Relaxed structures from a DFT study of a Si dangling bond (backed by two O and one Si) near the interface of SiO2 on Si0.75Ge0.25(110) strained to Si

They can include metastable forms and reference structures, such as a clean host or a free molecule. Learned potentials proposed many of the starting structures, and made any amorphous part.

A reaction's end (Ge24H7O73Si128, net moment 1 μB), relaxed in r2SCAN:
232
Lattice="10.8886 0 0 0 11.5491 0 -0.1192 0.8476 31.2664" pbc="T T T"
Si 1.498 0.327 0.616
Si 7.937 2.162 0.629
Si 1.508 4.094 0.551
Si 7.971 6.08 0.627
Si 1.466 7.903 0.649
Si 2.86 6.037 0.676
Si 2.729 9.885 0.7
Si 6.635 0.218 0.849
Si 2.905 2.206 0.775
Si 6.687 4.136 0.831
Si 6.716 8.038 0.839
Si 8.078 9.939 0.801
Si 0.007 0.304 2.501
Si 9.497 2.202 2.452
Si 0.02 4.121 2.458
Si 9.498 6.026 2.46
Ge 0.018 7.952 2.566
Si 9.542 9.926 2.616
Si 4.029 6.048 2.708
Si 3.991 9.906 2.689
Si 5.351 0.248 2.779
Si 4.05 2.182 2.788
Ge 5.406 4.124 2.804
Ge 5.397 7.996 2.789
Si 1.24 0.27 4.538
Si 8.161 2.193 4.46
Si 1.286 4.159 4.489
Si 8.201 6.043 4.489
Si 6.786 0.288 4.613
Ge 2.615 2.199 4.643
Si 2.669 6.046 4.599
Si 1.3 7.943 4.604
Ge 2.645 9.901 4.63
Ge 8.185 9.903 4.597
Si 6.857 4.129 4.654
Si 6.825 7.945 4.667
Si 10.851 0.244 6.505
Ge 9.466 2.168 6.475
Ge -0.021 4.149 6.492
Si 4.08 6.041 6.501
Si 9.496 6.086 6.461
Si 10.862 7.978 6.542
Si 5.457 0.256 6.555
Ge 4.075 2.206 6.588
Si 5.47 4.142 6.55
Si 5.433 7.97 6.566
Si 4.081 9.897 6.558
Si 9.511 9.888 6.575
Ge 8.122 6.059 8.419
Ge 1.343 0.265 8.467
Si 6.789 0.263 8.485
Si 2.7 2.218 8.528
Si 8.124 2.187 8.462
Si 1.333 4.104 8.477
Si 6.773 4.099 8.488
Ge 2.716 6.047 8.469
Si 1.336 7.993 8.468
Si 6.747 8.003 8.521
Si 2.736 9.872 8.496
Si 8.144 9.896 8.493
Si 9.487 2.184 10.389
Si -0.014 4.083 10.406
Si 4.074 6.081 10.426
Ge 9.54 6.059 10.395
Si 0.015 8.015 10.421
Si 9.511 9.896 10.409
Si -0.036 11.816 10.435
Ge 5.403 11.812 10.44
Si 4.009 2.198 10.463
Ge 5.415 4.12 10.454
Si 5.427 7.983 10.475
Si 4.033 9.86 10.465
Si 8.13 2.188 12.317
Si 1.316 4.098 12.349
Ge 2.675 6.06 12.349
Si 2.677 2.184 12.394
Si 6.778 4.089 12.41
Ge 8.131 6.049 12.382
Si 1.306 8.016 12.394
Si 6.741 7.988 12.433
Si 2.706 9.895 12.414
Ge 8.158 9.895 12.382
Si 1.342 11.801 12.358
Si 6.772 11.83 12.397
Ge 9.518 2.211 14.249
Si 4.053 2.167 14.305
Si 0.004 4.148 14.294
Si 5.424 4.068 14.332
Ge 4.096 6.061 14.331
Si 9.526 6.06 14.304
Si -0.031 7.976 14.337
Ge 0.013 11.776 14.348
Si 5.416 11.82 14.321
Si 5.424 8.028 14.396
Si 4.028 9.914 14.389
Si 9.482 9.86 14.37
Si 1.45 4.096 16.154
Ge 8.084 6.051 16.202
Si 2.769 2.163 16.26
Ge 8.2 2.184 16.268
Si 6.745 4.086 16.266
Si 2.719 6.034 16.262
Si 8.078 9.902 16.26
Si 1.345 11.842 16.342
Si 6.752 11.82 16.255
Ge 1.291 7.968 16.35
Si 6.69 8.013 16.393
Si 2.701 9.915 16.375
Si 0.186 4.185 18.074
Si 9.517 5.933 18.068
Si 4.106 2.178 18.21
Si 9.661 2.317 18.181
Si 5.442 4.102 18.232
Si 4.034 5.982 18.196
Si 9.399 9.966 18.179
Si 5.443 11.794 18.21
Si 10.649 7.974 18.257
Si -0.042 11.804 18.273
Si 5.279 7.944 18.369
Si 3.99 9.971 18.381
H 3.186 2.169 19.388
O 8.614 2.742 19.386
O 8.585 5.496 19.362
O 1.048 4.316 19.493
O 6.422 11.741 19.537
O 6.373 4.098 19.603
O 3.114 5.963 19.561
O 8.502 10.097 19.562
O 0.837 11.575 19.65
O 6.076 7.678 19.81
O 3.116 10.273 19.763
Si 7.953 4.118 19.939
Si 1.919 5.32 20.426
Si 0.281 7.918 20.528
Si 7.41 10.865 20.466
Si 1.77 10.649 20.599
O 1.025 6.543 20.993
O 1.09 9.239 21.026
Si 6.082 8.205 21.334
O 6.626 9.73 21.313
O 8.272 4.116 21.499
O 8.087 11.897 21.509
O 2.506 4.509 21.681
O 4.601 8.245 22.007
O 1.973 11.465 21.97
O 6.954 7.226 22.309
O 3.129 2.108 22.588
O 4.97 4.005 22.581
Si 3.377 3.698 22.744
Si 8.737 4.617 22.941
Si 7.716 0.853 22.999
O 6.624 2.035 22.997
O 9.177 6.187 22.98
Si 2.11 0.995 23.166
H 0.912 7.945 23.369
O 9.992 3.754 23.455
Si 8.09 7.29 23.48
O 0.736 1.718 23.634
Si 6.103 3.432 23.603
H 0.465 7.397 23.593
Si 4.428 8.364 23.616
O 9.058 1.303 23.75
O 8.404 8.884 23.651
O 7.388 4.393 23.832
O 7.035 11.193 23.794
O 3.177 9.295 23.998
Si 10.234 2.316 24.17
O 4.117 6.885 24.222
O 5.803 8.963 24.247
O 2.954 4.065 24.275
Si 7.222 9.734 24.412
O 2.715 11.806 24.48
H 0.353 9.295 24.833
O 0.782 10.152 24.881
O 5.361 3.276 25.045
O 7.838 6.859 25.043
Si 2.387 10.302 24.997
Si 3.917 3.81 25.564
O 10.137 2.548 25.779
Si 3.625 6.708 25.761
O 2.022 6.945 25.881
O 7.588 9.932 25.974
O 10.3 7.166 26.125
O 9.081 4.893 26.333
O 4.038 5.244 26.315
Si 8.819 6.488 26.282
H 6.674 0.72 26.487
O 3.277 2.699 26.527
O 2.874 10.043 26.524
O 4.384 7.862 26.586
Si 9.47 3.447 26.949
Si 0.811 7.044 26.942
Si 6.773 10.905 27.002
O 5.314 10.287 27.215
Si 4.077 9.285 27.297
O 8.133 2.806 27.614
O 8.14 7.052 27.632
O 1.381 1.324 27.788
Si 2.656 2.297 27.95
O 0.859 5.78 27.92
O 1.02 8.327 27.887
O 10.48 3.587 28.211
O 7.488 10.901 28.452
O 9.874 12.049 28.55
O 2.179 3.647 28.716
O 9.691 9.446 28.708
Si 0.789 4.467 28.834
O 3.741 1.497 28.851
O 7.39 4.96 28.917
O 3.848 8.885 28.853
Si 7.459 3.36 28.982
Si 7.431 6.559 28.99
Si 0.548 12.142 28.96
O 5.934 2.849 29.07
O 5.922 7.151 29.08
Si 0.365 9.2 29.059
O 1.12 10.634 29.133
Si 8.944 10.832 29.095
Si 4.808 2.074 29.918
Si 4.767 7.99 29.851
O 8.312 2.914 30.3
O 8.323 6.99 30.287
O 0.671 1.352 30.389
O 0.541 4.854 30.385
O 0.482 8.524 30.52
O 3.787 6.977 30.655
O 8.876 10.919 30.703
O 5.524 0.912 30.782
H 3.558 10.749 30.83
O 4.007 3.063 30.919
O 5.515 9.005 30.861
H 5.594 5.032 30.98

A reaction's end (Ge24H7O73Si128, net moment 1 μB), relaxed in r2SCAN:
232
Lattice="10.8886 0 0 0 11.5491 0 -0.1192 0.8476 31.2664" pbc="T T T"
Si 1.508 4.1 0.542
Si 1.494 0.326 0.615
Si 7.934 2.162 0.631
Si 7.968 6.08 0.627
Si 1.464 7.904 0.648
Si 2.862 6.041 0.676
Si 2.727 9.885 0.7
Si 6.633 0.216 0.849
Si 2.9 2.207 0.769
Si 6.684 4.136 0.832
Si 6.713 8.038 0.837
Si 8.076 9.938 0.801
Si 0.006 0.305 2.502
Si 9.496 2.204 2.452
Si 0.02 4.122 2.452
Si 9.496 6.026 2.46
Ge 0.016 7.953 2.567
Si 9.541 9.926 2.617
Si 4.029 6.05 2.708
Si 3.989 9.907 2.689
Si 5.348 0.25 2.779
Si 4.046 2.183 2.784
Ge 5.403 4.125 2.806
Ge 5.396 7.997 2.788
Si 1.239 0.272 4.538
Si 8.161 2.195 4.461
Si 1.285 4.16 4.486
Si 8.201 6.045 4.49
Si 6.785 0.29 4.613
Ge 2.614 2.2 4.642
Si 2.668 6.048 4.599
Si 1.299 7.944 4.606
Ge 2.644 9.902 4.631
Ge 8.185 9.905 4.598
Si 6.857 4.13 4.655
Si 6.824 7.947 4.666
Si 10.851 0.245 6.505
Ge 9.466 2.17 6.476
Ge -0.02 4.151 6.491
Si 4.08 6.043 6.501
Si 9.496 6.088 6.462
Si 10.862 7.98 6.547
Si 5.457 0.258 6.556
Ge 4.075 2.208 6.588
Si 5.47 4.144 6.552
Si 5.434 7.972 6.566
Si 4.081 9.899 6.558
Si 9.511 9.89 6.576
Ge 8.123 6.062 8.421
Ge 1.344 0.267 8.468
Si 6.79 0.265 8.486
Si 2.701 2.22 8.529
Si 8.125 2.189 8.464
Si 1.334 4.107 8.477
Si 6.774 4.102 8.49
Ge 2.717 6.05 8.47
Si 1.337 7.995 8.474
Si 6.748 8.005 8.52
Si 2.737 9.874 8.497
Si 8.145 9.898 8.494
Si 9.488 2.187 10.39
Si -0.012 4.086 10.407
Si 4.076 6.084 10.428
Ge 9.542 6.061 10.397
Si 0.017 8.018 10.43
Si 9.513 9.899 10.411
Si -0.034 11.819 10.435
Ge 5.406 11.814 10.443
Si 4.012 2.201 10.464
Ge 5.417 4.124 10.457
Si 5.429 7.986 10.476
Si 4.035 9.862 10.467
Si 8.134 2.191 12.32
Si 1.319 4.101 12.35
Si 2.679 2.187 12.395
Si 6.782 4.093 12.412
Ge 2.678 6.063 12.352
Ge 8.136 6.052 12.385
Si 1.308 8.019 12.406
Si 6.745 7.991 12.433
Si 2.708 9.899 12.417
Ge 8.163 9.898 12.385
Si 1.344 11.805 12.358
Si 6.776 11.833 12.399
Si 4.057 2.171 14.305
Ge 9.521 2.216 14.253
Si 5.427 4.072 14.332
Si 0.009 4.151 14.297
Ge 4.1 6.065 14.332
Si 9.53 6.062 14.311
Ge 0.017 11.78 14.349
Si 5.42 11.825 14.322
Si -0.027 7.98 14.355
Si 5.428 8.032 14.394
Si 4.032 9.919 14.389
Si 9.487 9.865 14.375
Si 1.457 4.098 16.156
Ge 8.081 6.053 16.204
Si 2.778 2.166 16.264
Ge 8.203 2.192 16.273
Si 6.741 4.09 16.27
Si 2.729 6.033 16.266
Si 8.081 9.909 16.263
Si 1.353 11.847 16.339
Si 6.756 11.827 16.255
Ge 1.308 7.972 16.366
Si 6.694 8.018 16.389
Si 2.713 9.922 16.38
Si 0.191 4.192 18.075
Si 9.519 5.938 18.063
Si 4.113 2.179 18.218
Si 9.667 2.324 18.184
Si 5.443 4.108 18.241
Si 4.036 5.99 18.205
Si 9.412 9.97 18.174
Si 5.455 11.798 18.214
Si 10.665 7.975 18.254
Si -0.032 11.811 18.269
Si 5.292 7.945 18.367
Si 4.005 9.974 18.384
H 3.189 2.166 19.392
O 8.625 2.75 19.393
O 8.602 5.503 19.371
O 1.051 4.332 19.493
O 6.441 11.739 19.535
O 6.384 4.108 19.603
O 3.102 5.994 19.562
O 8.527 10.101 19.566
O 0.858 11.585 19.638
O 6.105 7.674 19.798
O 3.131 10.273 19.764
Si 7.963 4.126 19.946
Si 1.915 5.339 20.432
Si 0.279 7.928 20.535
Si 7.427 10.864 20.467
Si 1.78 10.651 20.591
O 1.008 6.546 21.009
O 1.083 9.255 21.014
H 9.846 7.964 21.188
Si 6.111 8.194 21.325
O 6.645 9.722 21.307
O 8.27 4.122 21.507
O 8.093 11.896 21.517
O 2.515 4.522 21.676
O 4.629 8.22 21.996
O 1.981 11.465 21.963
O 6.991 7.218 22.295
O 3.116 2.111 22.589
O 4.97 3.994 22.583
Si 3.374 3.7 22.742
Si 7.714 0.84 23.01
O 6.62 2.02 23.011
Si 8.738 4.601 22.956
O 9.191 6.164 23.015
Si 2.108 0.987 23.166
O 9.988 3.726 23.455
Si 8.106 7.279 23.487
H 0.615 7.578 23.491
O 0.729 1.694 23.642
Si 6.098 3.42 23.611
Si 4.45 8.343 23.604
O 8.424 8.873 23.659
O 9.051 1.282 23.773
O 7.387 4.375 23.843
O 7.03 11.172 23.791
O 3.208 9.287 23.974
Si 10.23 2.295 24.181
O 4.124 6.869 24.214
O 5.825 8.931 24.243
O 2.947 4.067 24.272
Si 7.235 9.717 24.415
O 2.714 11.791 24.475
H 0.428 9.228 24.579
O 0.797 10.076 24.843
O 7.827 6.855 25.047
Si 2.397 10.277 24.971
O 5.35 3.274 25.051
Si 3.904 3.808 25.564
O 10.139 2.539 25.788
Si 3.619 6.705 25.75
O 2.015 6.963 25.849
O 7.594 9.923 25.977
O 10.294 7.156 26.119
O 9.073 4.885 26.33
O 4.016 5.242 26.317
Si 8.815 6.481 26.281
O 3.263 2.694 26.524
O 2.87 10.032 26.506
H 6.684 12.263 26.485
O 4.38 7.856 26.58
Si 0.81 7.046 26.923
Si 9.47 3.444 26.952
Si 6.774 10.897 26.999
O 5.311 10.284 27.197
Si 4.074 9.281 27.285
O 8.134 2.801 27.618
O 8.141 7.045 27.633
O 1.375 1.318 27.789
Si 2.651 2.29 27.95
O 0.884 5.769 27.886
O 1.017 8.315 27.887
O 10.478 3.595 28.213
O 7.481 10.89 28.453
O 9.868 12.04 28.548
O 2.178 3.638 28.721
O 9.687 9.437 28.71
O 3.74 1.491 28.847
Si 0.796 4.473 28.823
O 3.85 8.887 28.844
O 7.384 4.956 28.92
Si 7.457 3.357 28.984
Si 7.429 6.556 28.99
Si 0.542 12.134 28.96
O 5.934 2.843 29.07
O 5.922 7.152 29.078
Si 0.362 9.192 29.056
O 1.116 10.626 29.129
Si 8.939 10.822 29.095
Si 4.766 7.994 29.846
Si 4.805 2.069 29.915
O 8.311 2.914 30.303
O 8.32 6.986 30.288
O 0.663 1.343 30.389
O 0.55 4.876 30.371
O 0.482 8.52 30.52
O 3.785 6.983 30.652
O 8.872 10.914 30.703
O 5.521 0.908 30.782
H 3.556 10.749 30.83
O 4.005 3.058 30.916
O 5.514 9.007 30.858
H 5.59 5.032 30.983

A reaction's end (Ge24H7O73Si128, net moment 1 μB), relaxed in r2SCAN:
232
Lattice="10.8886 0 0 0 11.5491 0 -0.1192 0.8476 31.2664" pbc="T T T"
Si 1.512 4.106 0.54
Si 1.492 0.327 0.616
Si 7.934 2.162 0.628
Si 7.969 6.08 0.626
Si 2.866 6.046 0.675
Si 1.464 7.905 0.653
Si 2.727 9.887 0.7
Si 6.634 0.216 0.848
Si 2.9 2.208 0.764
Si 6.685 4.137 0.831
Si 6.716 8.038 0.839
Si 8.078 9.937 0.805
Si 9.498 2.205 2.449
Si 0.007 0.306 2.503
Si 0.023 4.123 2.45
Si 9.498 6.027 2.459
Ge 0.017 7.954 2.57
Si 9.543 9.927 2.618
Si 4.032 6.051 2.708
Si 3.991 9.908 2.688
Si 5.349 0.251 2.776
Si 4.045 2.184 2.78
Ge 5.404 4.124 2.804
Ge 5.398 7.998 2.789
Si 1.241 0.272 4.538
Si 8.163 2.195 4.459
Si 1.287 4.16 4.484
Si 8.203 6.044 4.487
Si 6.787 0.291 4.611
Ge 2.616 2.2 4.639
Si 2.67 6.047 4.598
Si 1.302 7.944 4.607
Ge 2.647 9.903 4.63
Ge 8.186 9.905 4.597
Si 6.858 4.13 4.652
Si 6.827 7.947 4.666
Si 10.853 0.245 6.504
Ge 9.468 2.17 6.474
Si 5.472 4.144 6.55
Ge -0.018 4.15 6.489
Si 4.083 6.042 6.5
Si 9.498 6.087 6.459
Si -0.024 7.979 6.545
Si 5.46 0.258 6.554
Ge 4.078 2.208 6.584
Si 5.436 7.971 6.565
Si 4.084 9.899 6.557
Si 9.513 9.89 6.574
Ge 8.126 6.061 8.416
Ge 1.347 0.266 8.464
Si 6.793 0.265 8.484
Si 2.704 2.219 8.523
Si 8.128 2.189 8.463
Si 1.337 4.106 8.474
Si 6.777 4.101 8.487
Ge 2.719 6.049 8.469
Si 1.34 7.995 8.47
Si 6.751 8.004 8.52
Si 2.741 9.873 8.495
Si 8.147 9.897 8.492
Si 9.493 2.186 10.389
Si -0.008 4.085 10.405
Si 4.078 6.083 10.427
Ge 9.547 6.061 10.39
Si 0.022 8.018 10.425
Si 9.516 9.897 10.407
Si -0.031 11.817 10.432
Ge 5.408 11.813 10.44
Si 4.014 2.2 10.456
Ge 5.419 4.122 10.453
Si 5.432 7.985 10.476
Si 4.038 9.861 10.466
Si 8.136 2.19 12.317
Si 1.325 4.1 12.347
Si 2.683 2.185 12.385
Si 6.786 4.093 12.406
Ge 2.682 6.064 12.354
Ge 8.139 6.051 12.375
Si 1.311 8.017 12.403
Si 6.747 7.988 12.433
Si 2.713 9.896 12.418
Ge 8.164 9.896 12.379
Si 1.349 11.802 12.352
Si 6.78 11.831 12.396
Ge 9.523 2.216 14.25
Si 4.068 2.169 14.287
Si 0.012 4.149 14.293
Si 5.431 4.071 14.326
Ge 4.1 6.065 14.339
Si 9.534 6.058 14.296
Si -0.026 7.976 14.349
Ge 0.019 11.779 14.34
Si 5.425 11.82 14.32
Si 5.438 8.027 14.402
Si 4.038 9.912 14.392
Si 9.49 9.864 14.365
Si 1.463 4.089 16.148
Si 2.788 2.166 16.238
Ge 8.087 6.045 16.185
Ge 8.207 2.195 16.271
Si 6.738 4.088 16.268
Si 2.719 6.035 16.273
Si 8.089 9.915 16.253
Si 1.373 11.848 16.315
Si 6.76 11.83 16.257
Ge 1.276 7.966 16.375
Si 6.712 8.016 16.401
Si 2.707 9.909 16.378
Si 9.52 5.844 18.037
Si 0.217 4.146 18.078
Si 4.1 2.178 18.198
Si 9.672 2.305 18.185
Si 5.435 4.099 18.241
Si 4.03 5.991 18.213
Si 9.415 10.057 18.159
Si 0.015 11.836 18.246
Si 5.446 11.804 18.21
Si 10.495 7.966 18.33
Si 5.297 7.941 18.367
Si 4.012 9.97 18.373
H 8.942 7.857 18.713
O 8.607 5.417 19.342
H 3.169 2.164 19.367
O 8.633 2.684 19.41
O 1.059 4.322 19.499
O 6.381 4.051 19.601
O 3.085 6.013 19.564
O 8.552 10.248 19.55
O 0.893 11.598 19.618
O 6.391 11.766 19.563
O 6.102 7.673 19.801
O 3.158 10.277 19.764
Si 7.959 4.061 19.948
Si 1.901 5.352 20.435
Si 7.417 10.917 20.473
Si 0.218 7.933 20.59
Si 1.795 10.648 20.574
O 0.973 6.546 21.004
O 1.095 9.246 20.959
Si 6.126 8.206 21.323
O 6.686 9.724 21.29
H 9.861 8.013 21.368
O 8.255 4.094 21.51
O 8.06 11.942 21.54
O 2.506 4.544 21.684
O 4.647 8.245 22.001
O 1.978 11.451 21.956
O 6.999 7.224 22.292
O 3.084 2.118 22.58
O 4.95 3.993 22.596
Si 3.352 3.704 22.746
Si 7.686 0.845 23.045
Si 8.724 4.59 22.955
O 9.187 6.15 23.012
O 6.585 2.016 23.061
Si 2.088 0.981 23.154
O 9.97 3.712 23.459
Si 8.111 7.274 23.486
O 0.701 1.673 23.628
Si 6.076 3.431 23.632
Si 4.461 8.346 23.609
O 8.434 8.867 23.669
O 9.02 1.278 23.819
O 7.371 4.382 23.843
O 7.014 11.155 23.799
O 3.227 9.297 23.986
Si 10.216 2.286 24.19
O 4.12 6.871 24.21
O 2.923 4.063 24.277
O 5.84 8.91 24.259
Si 7.243 9.705 24.426
O 2.694 11.791 24.468
H 0.376 9.22 24.844
O 0.795 10.082 24.811
O 7.83 6.849 25.046
Si 2.392 10.278 24.971
O 5.333 3.303 25.074
Si 3.878 3.818 25.573
Si 3.604 6.717 25.744
O 10.154 2.542 25.797
O 2.002 6.99 25.835
O 7.608 9.92 25.986
O 10.292 7.171 26.119
O 9.088 4.889 26.333
O 3.977 5.253 26.324
Si 8.817 6.483 26.281
O 3.244 2.697 26.529
O 2.856 10.032 26.51
H 6.705 12.264 26.49
O 4.371 7.86 26.578
Si 0.809 7.044 26.923
Si 9.476 3.446 26.956
Si 6.778 10.896 26.999
O 5.305 10.294 27.169
Si 4.071 9.289 27.279
O 8.134 2.806 27.614
O 8.142 7.045 27.633
O 1.368 1.314 27.797
O 0.894 5.754 27.866
O 1.013 8.305 27.899
Si 2.644 2.285 27.957
O 10.476 3.595 28.225
O 7.471 10.876 28.461
O 9.859 12.033 28.548
O 2.175 3.63 28.736
O 9.681 9.43 28.711
O 3.739 1.486 28.847
Si 0.797 4.474 28.825
O 3.861 8.903 28.842
O 7.376 4.958 28.917
Si 7.455 3.358 28.98
Si 7.427 6.557 28.989
Si 0.532 12.13 28.964
O 5.933 2.839 29.064
O 5.923 7.158 29.076
Si 0.356 9.187 29.064
O 1.108 10.622 29.132
Si 8.932 10.815 29.097
Si 4.769 8.002 29.844
Si 4.806 2.066 29.913
O 8.309 2.916 30.299
O 8.32 6.984 30.287
O 0.651 1.338 30.394
O 0.553 4.895 30.368
O 0.475 8.519 30.529
O 3.784 6.993 30.646
O 8.872 10.909 30.705
O 5.525 0.906 30.78
H 3.554 10.751 30.829
O 4.008 3.056 30.914
O 5.517 9.011 30.859
H 5.59 5.034 30.982

A reaction's end (Ge24H7O73Si128, net moment 1 μB), relaxed in r2SCAN:
232
Lattice="10.8886 0 0 0 11.5491 0 -0.1192 0.8476 31.2664" pbc="T T T"
Si 1.512 4.097 0.54
Si 1.497 0.324 0.613
Si 7.939 2.16 0.625
Si 7.973 6.077 0.625
Si 2.865 6.038 0.676
Si 1.466 7.902 0.653
Si 2.73 9.883 0.699
Si 6.638 0.215 0.847
Si 2.905 2.204 0.765
Si 6.688 4.134 0.829
Si 6.721 8.035 0.839
Si 8.082 9.936 0.802
Si 9.499 2.201 2.449
Si 0.01 0.303 2.501
Si 0.024 4.119 2.451
Si 9.5 6.023 2.459
Ge 0.02 7.95 2.57
Si 9.546 9.924 2.617
Si 4.032 6.048 2.708
Si 3.993 9.905 2.687
Si 5.352 0.248 2.775
Si 4.048 2.181 2.781
Ge 5.406 4.122 2.803
Ge 5.4 7.994 2.788
Si 1.242 0.269 4.538
Si 8.164 2.192 4.458
Si 1.288 4.157 4.485
Si 8.203 6.041 4.488
Si 6.787 0.288 4.611
Ge 2.617 2.197 4.64
Si 2.671 6.044 4.599
Si 1.303 7.941 4.606
Ge 2.648 9.9 4.629
Ge 8.187 9.902 4.597
Si 6.858 4.127 4.652
Si 6.827 7.944 4.666
Si 10.852 0.242 6.504
Ge 9.468 2.167 6.473
Ge -0.019 4.148 6.489
Si 4.083 6.039 6.501
Si 9.498 6.084 6.46
Si -0.025 7.976 6.544
Si 5.459 0.255 6.553
Ge 4.077 2.205 6.587
Si 5.472 4.141 6.55
Si 5.436 7.968 6.565
Si 4.083 9.896 6.556
Si 9.513 9.887 6.575
Ge 8.124 6.058 8.419
Ge 1.344 0.264 8.468
Si 6.791 0.262 8.483
Si 2.701 2.217 8.527
Si 8.127 2.186 8.461
Si 1.335 4.103 8.475
Si 6.775 4.098 8.489
Ge 2.718 6.046 8.47
Si 1.338 7.992 8.469
Si 6.75 8.002 8.52
Si 2.738 9.871 8.494
Si 8.147 9.894 8.494
Si 9.489 2.183 10.389
Si -0.012 4.082 10.405
Si 4.077 6.08 10.427
Ge 9.542 6.057 10.396
Si 0.017 8.014 10.423
Si 9.513 9.895 10.412
Si -0.034 11.815 10.436
Ge 5.405 11.811 10.438
Si 4.011 2.197 10.461
Ge 5.416 4.119 10.455
Si 5.429 7.983 10.474
Si 4.035 9.859 10.463
Si 8.132 2.187 12.318
Si 1.32 4.098 12.348
Si 2.68 2.183 12.393
Si 6.78 4.089 12.412
Ge 8.132 6.047 12.382
Ge 2.679 6.06 12.352
Si 1.308 8.014 12.397
Si 6.742 7.987 12.433
Si 2.708 9.894 12.412
Ge 8.16 9.894 12.386
Si 1.344 11.8 12.36
Si 6.774 11.829 12.394
Ge 9.523 2.213 14.247
Si 4.056 2.167 14.304
Si 0.008 4.149 14.293
Si 5.427 4.068 14.336
Ge 4.097 6.06 14.338
Si 9.527 6.059 14.305
Si -0.029 7.974 14.341
Si 5.418 11.819 14.317
Si 5.425 8.026 14.395
Si 4.029 9.912 14.386
Si 9.485 9.858 14.376
Ge 0.014 11.775 14.351
Si 1.45 4.097 16.156
Ge 8.087 6.052 16.205
Si 6.766 11.823 16.242
Si 2.768 2.164 16.257
Ge 8.21 2.187 16.268
Si 6.748 4.086 16.273
Si 2.72 6.035 16.271
Si 8.083 9.898 16.27
Si 1.348 11.841 16.343
Ge 1.285 7.966 16.361
Si 6.691 8.01 16.391
Si 2.698 9.91 16.368
Si 0.185 4.186 18.078
Si 9.515 5.933 18.075
Si 4.106 2.176 18.203
Si 9.668 2.313 18.186
Si 5.44 4.101 18.24
Si 4.03 5.982 18.21
Si 9.401 9.968 18.195
Si 5.448 11.798 18.182
Si 10.651 7.971 18.281
Si -0.032 11.797 18.279
Si 5.282 7.942 18.366
Si 4.006 9.974 18.355
H 3.189 2.152 19.384
O 8.615 2.736 19.385
O 8.58 5.49 19.365
O 1.044 4.322 19.497
O 6.41 11.736 19.518
O 6.372 4.088 19.611
O 3.106 5.968 19.575
O 8.514 10.127 19.583
O 3.162 10.313 19.744
O 0.842 11.546 19.656
O 6.085 7.69 19.806
Si 7.954 4.11 19.943
Si 1.916 5.314 20.441
Si 7.396 10.884 20.466
Si 0.319 7.92 20.552
Si 1.814 10.645 20.591
O 1.024 6.529 21.035
O 1.201 9.204 21.01
Si 6.088 8.212 21.332
O 6.627 9.739 21.315
O 8.279 4.106 21.502
O 8.031 11.946 21.503
O 2.501 4.483 21.681
O 4.606 8.243 22.004
O 2.019 11.47 21.955
H 10.084 10.793 22.179
O 6.959 7.232 22.305
O 3.139 2.104 22.638
O 4.96 4.025 22.599
Si 3.372 3.699 22.763
H 10.403 10.51 22.784
Si 8.744 4.622 22.94
Si 7.685 0.873 23.009
O 6.576 2.037 23.032
O 9.181 6.193 22.975
Si 2.101 0.985 23.168
O 10.005 3.771 23.458
Si 8.09 7.288 23.481
O 0.712 1.703 23.605
Si 6.093 3.452 23.623
Si 4.434 8.358 23.613
O 8.404 8.878 23.665
O 9.021 1.348 23.753
O 7.395 4.395 23.832
O 7.04 11.191 23.799
O 3.187 9.288 24
Si 10.228 2.325 24.163
O 4.127 6.879 24.224
O 5.807 8.959 24.246
O 2.94 4.08 24.288
Si 7.223 9.732 24.417
O 2.65 11.778 24.494
O 0.766 10.053 24.87
O 7.835 6.848 25.041
H 0.352 9.193 24.973
Si 2.365 10.264 24.999
O 5.356 3.32 25.07
Si 3.901 3.826 25.579
O 10.15 2.549 25.775
Si 3.617 6.719 25.758
O 2.013 6.984 25.853
O 7.581 9.931 25.981
O 10.299 7.174 26.117
O 9.094 4.893 26.334
O 3.998 5.258 26.338
Si 8.821 6.486 26.278
H 6.678 0.725 26.493
O 3.27 2.697 26.529
O 2.852 10.025 26.531
O 4.384 7.866 26.586
Si 9.479 3.445 26.946
Si 0.812 7.039 26.93
Si 6.765 10.907 27.005
O 5.298 10.302 27.205
Si 4.071 9.287 27.298
O 8.139 2.805 27.608
O 8.146 7.048 27.63
O 1.382 1.311 27.789
O 0.884 5.752 27.875
O 1.01 8.303 27.903
Si 2.657 2.284 27.951
O 10.484 3.582 28.212
O 7.479 10.894 28.456
O 9.87 12.039 28.544
O 2.181 3.629 28.727
O 9.682 9.437 28.709
O 3.746 1.484 28.847
Si 0.798 4.463 28.823
O 7.386 4.956 28.911
O 3.852 8.887 28.855
Si 7.462 3.357 28.976
Si 7.432 6.555 28.987
Si 0.543 12.131 28.959
O 5.939 2.839 29.063
O 5.926 7.153 29.077
Si 0.355 9.189 29.066
O 1.113 10.621 29.131
Si 8.937 10.825 29.094
Si 4.812 2.066 29.913
Si 4.771 7.991 29.851
O 8.314 2.914 30.296
O 8.325 6.982 30.285
O 0.665 1.341 30.388
O 0.552 4.876 30.368
O 0.471 8.521 30.531
O 3.792 6.978 30.655
O 8.876 10.916 30.702
O 5.53 0.905 30.779
H 3.558 10.746 30.828
O 4.012 3.054 30.913
O 5.52 9.005 30.861
H 5.596 5.03 30.978
